Relaxed surfaces of Zr9S2 (I41/amd)

Miller indices refer to the conventional cell with roughly a = 9.8 Å, c = 19.2 Å. A slab's termination, or an adsorbate's site, needn't be the most stable one. Unless it was free, the lattice is the bulk crystal's, which may come from another functional.

A (001) slab (8 S and 36 Zr atoms), relaxed in RPBE with the first 19 atoms held:
44
Lattice="9.8476 0 0 0 9.8476 0 0 0 23.9728" pbc="T T F"
Zr 1.699 2.462 10.165
Zr 8.148 2.462 10.165
Zr 0 5.213 10.924
Zr 0 9.558 10.924
S 2.68 0.218 11.265
S 7.168 0.218 11.265
S 2.68 4.706 11.265
S 7.168 4.706 11.265
Zr 2.173 7.386 11.607
Zr 7.675 7.386 11.607
Zr 4.924 5.686 12.366
Zr 4.924 9.085 12.366
Zr 3.464 2.462 12.702
Zr 6.384 2.462 12.702
Zr 0 2.462 13.524
Zr 1.771 0 13.699
Zr 8.077 0 13.699
Zr 1.771 4.924 13.699
Zr 8.077 4.924 13.699
Zr 3.054 2.462 7.626
Zr 6.794 2.462 7.626
Zr 0 0.906 7.992
Zr 0 4.018 7.992
Zr 2.495 5.448 8.782
Zr 7.353 5.448 8.782
Zr 0 7.386 8.798
Zr 2.495 9.323 8.782
Zr 7.353 9.323 8.782
Zr 4.924 7.386 9.544
Zr 4.924 1.043 9.843
Zr 4.924 3.88 9.843
Zr 0 7.386 13.869
Zr 3.256 7.386 14.848
Zr 6.592 7.386 14.848
Zr 4.924 0.698 15.048
Zr 4.924 4.226 15.048
Zr 2.167 2.462 15.654
Zr 7.681 2.462 15.654
S 2.628 5.016 16.245
S 7.22 5.016 16.245
Zr 0 5.309 16.153
Zr 0 9.462 16.153
S 2.628 9.755 16.245
S 7.22 9.755 16.245

A (001) slab (8 S and 36 Zr atoms), relaxed in RPBE with the first 26 atoms held:
44
Lattice="9.8476 0 0 0 9.8476 0 0 0 23.9728" pbc="T T F"
Zr 3.054 2.462 6.376
Zr 6.794 2.462 6.376
Zr 0 0.906 6.742
Zr 0 4.018 6.742
Zr 2.495 5.448 7.532
Zr 7.353 5.448 7.532
Zr 0 7.386 7.548
Zr 2.495 9.323 7.532
Zr 7.353 9.323 7.532
Zr 4.924 7.386 8.294
Zr 4.924 1.043 8.593
Zr 4.924 3.88 8.593
Zr 1.699 2.462 8.915
Zr 8.148 2.462 8.915
Zr 0 5.213 9.674
Zr 0 9.558 9.674
S 2.68 0.218 10.015
S 7.168 0.218 10.015
S 2.68 4.706 10.015
S 7.168 4.706 10.015
Zr 2.173 7.386 10.357
Zr 7.675 7.386 10.357
Zr 4.924 5.686 11.116
Zr 4.924 9.085 11.116
Zr 3.464 2.462 11.452
Zr 6.384 2.462 11.452
Zr 0 2.462 12.273
Zr 1.84 0.009 12.418
Zr 8.008 0.009 12.418
Zr 1.84 4.914 12.418
Zr 8.008 4.914 12.418
Zr 0 7.386 12.588
Zr 3.278 7.386 13.576
Zr 6.569 7.386 13.576
Zr 4.924 0.685 13.798
Zr 4.924 4.238 13.798
Zr 2.167 2.462 14.396
Zr 7.68 2.462 14.396
Zr 0 5.251 14.837
Zr 0 9.521 14.837
S 2.627 5.015 14.988
S 7.22 5.015 14.988
S 2.627 9.757 14.988
S 7.22 9.757 14.988

A (001) slab (8 S and 36 Zr atoms), relaxed in RPBE with the first 30 atoms held:
44
Lattice="9.8476 0 0 0 9.8476 0 0 0 23.9728" pbc="T T F"
S 2.628 5.016 6.477
S 7.22 5.016 6.477
S 2.628 9.755 6.477
S 7.22 9.755 6.477
Zr 0 5.309 6.57
Zr 0 9.462 6.57
Zr 2.167 2.462 7.069
Zr 7.681 2.462 7.069
Zr 4.924 0.698 7.675
Zr 4.924 4.226 7.675
Zr 3.256 7.386 7.875
Zr 6.592 7.386 7.875
Zr 0 7.386 8.854
Zr 1.771 0 9.024
Zr 8.077 0 9.024
Zr 1.771 4.924 9.024
Zr 8.077 4.924 9.024
Zr 0 2.462 9.199
Zr 3.464 2.462 10.021
Zr 6.384 2.462 10.021
Zr 4.924 5.686 10.357
Zr 4.924 9.085 10.357
Zr 2.173 7.386 11.116
Zr 7.675 7.386 11.116
S 2.68 0.218 11.457
S 7.168 0.218 11.457
S 2.68 4.706 11.457
S 7.168 4.706 11.457
Zr 0 5.213 11.799
Zr 0 9.558 11.799
Zr 1.646 2.462 12.547
Zr 8.202 2.462 12.547
Zr 4.924 1.045 12.877
Zr 4.924 3.879 12.877
Zr 4.924 7.386 13.175
Zr 2.496 5.445 13.94
Zr 7.352 5.445 13.94
Zr 0 7.386 13.925
Zr 2.496 9.326 13.94
Zr 7.352 9.326 13.94
Zr 0 0.906 14.736
Zr 0 4.018 14.736
Zr 3.034 2.462 15.085
Zr 6.813 2.462 15.085

A (001) slab with H added as an adsorbate (1 H, 8 S and 36 Zr atoms), relaxed in RPBE with the first 30 atoms held:
45
Lattice="9.8476 0 0 0 9.8476 0 0 0 23.9728" pbc="T T F"
S 2.628 5.016 6.477
S 7.22 5.016 6.477
S 2.628 9.755 6.477
S 7.22 9.755 6.477
Zr 0 5.309 6.57
Zr 0 9.462 6.57
Zr 2.167 2.462 7.069
Zr 7.681 2.462 7.069
Zr 4.924 0.698 7.675
Zr 4.924 4.226 7.675
Zr 3.256 7.386 7.875
Zr 6.592 7.386 7.875
Zr 0 7.386 8.854
Zr 1.771 0 9.024
Zr 8.077 0 9.024
Zr 1.771 4.924 9.024
Zr 8.077 4.924 9.024
Zr 0 2.462 9.199
Zr 3.464 2.462 10.021
Zr 6.384 2.462 10.021
Zr 4.924 5.686 10.357
Zr 4.924 9.085 10.357
Zr 2.173 7.386 11.116
Zr 7.675 7.386 11.116
S 2.68 0.218 11.457
S 7.168 0.218 11.457
S 2.68 4.706 11.457
S 7.168 4.706 11.457
Zr 0 5.213 11.799
Zr 0 9.558 11.799
Zr 1.651 2.462 12.545
Zr 8.221 2.462 12.54
Zr 4.92 1.041 12.875
Zr 4.92 3.883 12.875
Zr 4.918 7.386 13.292
Zr 7.348 5.435 13.944
Zr 2.531 5.551 13.92
Zr 9.76 7.386 13.893
Zr 2.531 9.22 13.92
Zr 7.348 9.336 13.944
Zr 0.005 0.908 14.733
Zr 0.005 4.016 14.733
H 3.407 7.386 14.748
Zr 3.036 2.462 15.074
Zr 6.824 2.462 15.076

A (001) slab with H added as an adsorbate (1 H, 8 S and 36 Zr atoms), relaxed in RPBE with the first 30 atoms held:
45
Lattice="9.8476 0 0 0 9.8476 0 0 0 23.9728" pbc="T T F"
S 2.628 5.016 6.477
S 7.22 5.016 6.477
S 2.628 9.755 6.477
S 7.22 9.755 6.477
Zr 0 5.309 6.57
Zr 0 9.462 6.57
Zr 2.167 2.462 7.069
Zr 7.681 2.462 7.069
Zr 4.924 0.698 7.675
Zr 4.924 4.226 7.675
Zr 3.256 7.386 7.875
Zr 6.592 7.386 7.875
Zr 0 7.386 8.854
Zr 1.771 0 9.024
Zr 8.077 0 9.024
Zr 1.771 4.924 9.024
Zr 8.077 4.924 9.024
Zr 0 2.462 9.199
Zr 3.464 2.462 10.021
Zr 6.384 2.462 10.021
Zr 4.924 5.686 10.357
Zr 4.924 9.085 10.357
Zr 2.173 7.386 11.116
Zr 7.675 7.386 11.116
S 2.68 0.218 11.457
S 7.168 0.218 11.457
S 2.68 4.706 11.457
S 7.168 4.706 11.457
Zr 0 5.213 11.799
Zr 0 9.558 11.799
Zr 1.666 2.462 12.59
Zr 8.178 2.462 12.594
Zr 4.924 1.033 12.853
Zr 4.924 3.893 12.853
Zr 4.925 7.385 13.182
Zr 2.486 5.442 13.941
Zr 7.362 5.441 13.941
Zr 0.001 7.385 13.926
Zr 2.487 9.33 13.941
Zr 7.361 9.33 13.941
Zr 0.001 0.869 14.75
Zr 0.002 4.053 14.753
Zr 3.236 2.464 15.126
Zr 6.606 2.464 15.129
H 4.92 2.473 16.309

A (001) slab with H added as an adsorbate (1 H, 8 S and 36 Zr atoms), relaxed in RPBE with the first 26 atoms held:
45
Lattice="9.8476 0 0 0 9.8476 0 0 0 23.9728" pbc="T T F"
Zr 3.054 2.462 6.376
Zr 6.794 2.462 6.376
Zr 0 0.906 6.742
Zr 0 4.018 6.742
Zr 2.495 5.448 7.532
Zr 7.353 5.448 7.532
Zr 0 7.386 7.548
Zr 2.495 9.323 7.532
Zr 7.353 9.323 7.532
Zr 4.924 7.386 8.294
Zr 4.924 1.043 8.593
Zr 4.924 3.88 8.593
Zr 1.699 2.462 8.915
Zr 8.148 2.462 8.915
Zr 0 5.213 9.674
Zr 0 9.558 9.674
S 2.68 0.218 10.015
S 7.168 0.218 10.015
S 2.68 4.706 10.015
S 7.168 4.706 10.015
Zr 2.173 7.386 10.357
Zr 7.675 7.386 10.357
Zr 4.924 5.686 11.116
Zr 4.924 9.085 11.116
Zr 3.464 2.462 11.452
Zr 6.384 2.462 11.452
Zr 1.852 0.012 12.421
Zr 7.996 0.012 12.421
Zr 0 2.462 12.379
Zr 1.852 4.912 12.421
Zr 7.996 4.912 12.421
Zr 0 7.386 12.646
Zr 3.324 7.386 13.557
Zr 6.524 7.386 13.557
Zr 4.924 0.665 13.78
Zr 4.924 4.258 13.78
Zr 2.219 2.462 14.42
Zr 7.629 2.462 14.42
Zr 0 5.145 14.813
H 0 7.386 14.793
Zr 0 9.626 14.813
S 2.647 5.026 14.99
S 7.2 5.026 14.99
S 2.647 9.745 14.99
S 7.2 9.745 14.99

A (001) slab with OH added as an adsorbate (1 H, 1 O, 8 S and 36 Zr atoms), relaxed in RPBE with the first 30 atoms held:
46
Lattice="9.8476 0 0 0 9.8476 0 0 0 23.9728" pbc="T T F"
S 2.628 5.016 6.477
S 7.22 5.016 6.477
S 2.628 9.755 6.477
S 7.22 9.755 6.477
Zr 0 5.309 6.57
Zr 0 9.462 6.57
Zr 2.167 2.462 7.069
Zr 7.681 2.462 7.069
Zr 4.924 0.698 7.675
Zr 4.924 4.226 7.675
Zr 3.256 7.386 7.875
Zr 6.592 7.386 7.875
Zr 0 7.386 8.854
Zr 1.771 0 9.024
Zr 8.077 0 9.024
Zr 1.771 4.924 9.024
Zr 8.077 4.924 9.024
Zr 0 2.462 9.199
Zr 3.464 2.462 10.021
Zr 6.384 2.462 10.021
Zr 4.924 5.686 10.357
Zr 4.924 9.085 10.357
Zr 2.173 7.386 11.116
Zr 7.675 7.386 11.116
S 2.68 0.218 11.457
S 7.168 0.218 11.457
S 2.68 4.706 11.457
S 7.168 4.706 11.457
Zr 0 5.213 11.799
Zr 0 9.558 11.799
Zr 1.659 2.462 12.583
Zr 8.188 2.462 12.583
Zr 4.924 1.032 12.85
Zr 4.924 3.886 12.865
Zr 4.924 7.389 13.182
Zr 2.483 5.446 13.939
Zr 7.364 5.446 13.939
Zr 0 7.383 13.925
Zr 2.479 9.329 13.941
Zr 7.368 9.329 13.941
Zr 0 4.058 14.749
Zr 0 0.878 14.755
Zr 3.223 2.45 15.155
Zr 6.625 2.45 15.155
O 4.924 2.377 16.542
H 4.924 1.646 17.188

A (001) slab with OH added as an adsorbate (1 H, 1 O, 8 S and 36 Zr atoms), relaxed in RPBE with the first 30 atoms held:
46
Lattice="9.8476 0 0 0 9.8476 0 0 0 23.9728" pbc="T T F"
S 2.628 5.016 6.477
S 7.22 5.016 6.477
S 2.628 9.755 6.477
S 7.22 9.755 6.477
Zr 0 5.309 6.57
Zr 0 9.462 6.57
Zr 2.167 2.462 7.069
Zr 7.681 2.462 7.069
Zr 4.924 0.698 7.675
Zr 4.924 4.226 7.675
Zr 3.256 7.386 7.875
Zr 6.592 7.386 7.875
Zr 0 7.386 8.854
Zr 1.771 0 9.024
Zr 8.077 0 9.024
Zr 1.771 4.924 9.024
Zr 8.077 4.924 9.024
Zr 0 2.462 9.199
Zr 3.464 2.462 10.021
Zr 6.384 2.462 10.021
Zr 4.924 5.686 10.357
Zr 4.924 9.085 10.357
Zr 2.173 7.386 11.116
Zr 7.675 7.386 11.116
S 2.68 0.218 11.457
S 7.168 0.218 11.457
S 2.68 4.706 11.457
S 7.168 4.706 11.457
Zr 0 5.213 11.799
Zr 0 9.558 11.799
Zr 1.623 2.457 12.543
Zr 8.155 2.456 12.594
Zr 4.918 1.03 12.864
Zr 4.928 3.87 12.878
Zr 4.854 7.394 13.196
Zr 7.325 5.534 13.916
Zr 0.065 7.398 13.898
Zr 7.343 9.207 13.903
Zr 2.503 5.398 13.958
Zr 2.499 9.368 13.961
Zr 9.841 0.837 14.735
Zr 9.827 3.965 14.762
Zr 3.003 2.461 15.088
Zr 6.729 2.536 15.133
O 7.766 4.379 15.869
H 7.64 4.835 16.721

A (001) slab with H added as an adsorbate (1 H, 8 S and 36 Zr atoms), relaxed in r2SCAN with the first 30 atoms held:
45
Lattice="9.8145 0 0 0 9.8145 0 0 0 23.8973" pbc="T T F"
S 2.298 0.092 6.475
S 7.516 0.092 6.475
Zr 4.907 0.46 6.538
Zr 4.907 4.447 6.538
S 2.298 4.815 6.475
S 7.516 4.815 6.475
Zr 2.74 7.361 7.059
Zr 7.075 7.361 7.059
Zr 0 5.593 7.641
Zr 0 9.128 7.641
Zr 1.693 2.454 7.832
Zr 8.122 2.454 7.832
Zr 4.907 2.454 8.824
Zr 3.155 0 8.994
Zr 6.659 0 8.994
Zr 3.155 4.907 8.994
Zr 6.659 4.907 8.994
Zr 4.907 7.361 9.164
Zr 1.434 7.361 9.972
Zr 8.381 7.361 9.972
Zr 0 0.767 10.344
Zr 0 4.14 10.344
Zr 2.748 2.454 11.054
Zr 7.066 2.454 11.054
S 2.237 5.124 11.396
S 7.578 5.124 11.396
S 2.237 9.597 11.396
S 7.578 9.597 11.396
Zr 4.907 0.295 11.739
Zr 4.907 4.613 11.739
Zr 6.515 7.361 12.441
Zr 3.257 7.361 12.456
Zr 0.009 5.955 12.811
Zr 0.009 8.767 12.811
Zr 9.791 2.454 13.256
Zr 2.386 0.634 13.832
Zr 5.028 2.454 13.8
Zr 2.386 4.273 13.832
Zr 7.392 0.478 13.871
Zr 7.392 4.429 13.871
Zr 4.897 5.823 14.637
Zr 4.897 8.898 14.637
H 1.514 2.454 14.658
Zr 1.903 7.361 14.988
Zr 7.9 7.361 14.98

A (001) slab with H added as an adsorbate (1 H, 8 S and 36 Zr atoms), relaxed in r2SCAN with the first 30 atoms held:
45
Lattice="9.8145 0 0 0 9.8145 0 0 0 23.8973" pbc="T T F"
S 2.298 0.092 6.475
S 7.516 0.092 6.475
Zr 4.907 0.46 6.538
Zr 4.907 4.447 6.538
S 2.298 4.815 6.475
S 7.516 4.815 6.475
Zr 2.74 7.361 7.059
Zr 7.075 7.361 7.059
Zr 0 5.593 7.641
Zr 0 9.128 7.641
Zr 1.693 2.454 7.832
Zr 8.122 2.454 7.832
Zr 4.907 2.454 8.824
Zr 3.155 0 8.994
Zr 6.659 0 8.994
Zr 3.155 4.907 8.994
Zr 6.659 4.907 8.994
Zr 4.907 7.361 9.164
Zr 1.434 7.361 9.972
Zr 8.381 7.361 9.972
Zr 0 0.767 10.344
Zr 0 4.14 10.344
Zr 2.748 2.454 11.054
Zr 7.066 2.454 11.054
S 2.237 5.124 11.396
S 7.578 5.124 11.396
S 2.237 9.597 11.396
S 7.578 9.597 11.396
Zr 4.907 0.295 11.739
Zr 4.907 4.613 11.739
Zr 3.237 7.361 12.518
Zr 6.573 7.361 12.515
Zr 0 5.943 12.786
Zr 0 8.779 12.786
Zr 9.813 2.454 13.142
Zr 4.908 2.453 13.839
Zr 2.443 0.511 13.86
Zr 7.371 0.51 13.86
Zr 2.443 4.397 13.86
Zr 7.371 4.397 13.86
Zr 4.907 5.764 14.665
Zr 4.907 8.957 14.665
Zr 1.681 7.361 15.041
Zr 8.132 7.361 15.039
H -0.001 7.362 16.202

A (001) slab with H added as an adsorbate (1 H, 8 S and 36 Zr atoms), relaxed in r2SCAN with the first 26 atoms held:
45
Lattice="9.8145 0 0 0 9.8145 0 0 0 23.8973" pbc="T T F"
Zr 1.89 7.361 6.4
Zr 7.925 7.361 6.4
Zr 4.907 5.822 6.77
Zr 4.907 8.9 6.77
Zr 2.431 0.507 7.537
Zr 7.384 0.507 7.537
Zr 2.431 4.4 7.537
Zr 7.384 4.4 7.537
Zr 4.907 2.454 7.562
Zr 0 2.454 8.266
Zr 0 5.959 8.587
Zr 0 8.763 8.587
Zr 3.221 7.361 8.948
Zr 6.594 7.361 8.948
Zr 4.907 0.295 9.659
Zr 4.907 4.613 9.659
S 2.237 5.124 10.001
S 7.578 5.124 10.001
S 2.237 9.597 10.001
S 7.578 9.597 10.001
Zr 2.748 2.454 10.344
Zr 7.066 2.454 10.344
Zr 0 0.767 11.054
Zr 0 4.14 11.054
Zr 1.434 7.361 11.425
Zr 8.381 7.361 11.425
Zr 4.892 7.361 12.18
Zr 3.101 4.933 12.368
Zr 6.706 4.93 12.364
Zr 3.101 9.789 12.368
Zr 6.706 9.791 12.364
Zr 4.909 2.454 12.543
Zr 1.639 2.454 13.522
Zr 8.12 2.454 13.531
Zr 9.812 5.616 13.796
Zr 9.812 9.106 13.796
Zr 6.999 7.361 14.339
Zr 2.737 7.361 14.361
Zr 4.901 0.352 14.797
Zr 4.901 4.555 14.797
H 0.674 7.361 14.753
S 2.291 0.124 14.901
S 7.51 0.078 14.907
S 2.291 4.784 14.901
S 7.51 4.829 14.907
